Relaxed crystal structures

HfCoSn (F-43m), no spin, relaxed in r2SCAN:
{"group": "F-43m", "cell": {"a": 6.085}, "sites": [["Hf", "4a", 0, 0, 0], ["Co", "4c", 0.25, 0.25, 0.25], ["Sn", "4b", 0.5, 0.5, 0.5]]}

HfCoSb (F-43m), no spin, relaxed in r2SCAN:
{"group": "F-43m", "cell": {"a": 6.029}, "sites": [["Hf", "4a", 0, 0, 0], ["Co", "4c", 0.25, 0.25, 0.25], ["Sb", "4b", 0.5, 0.5, 0.5]]}
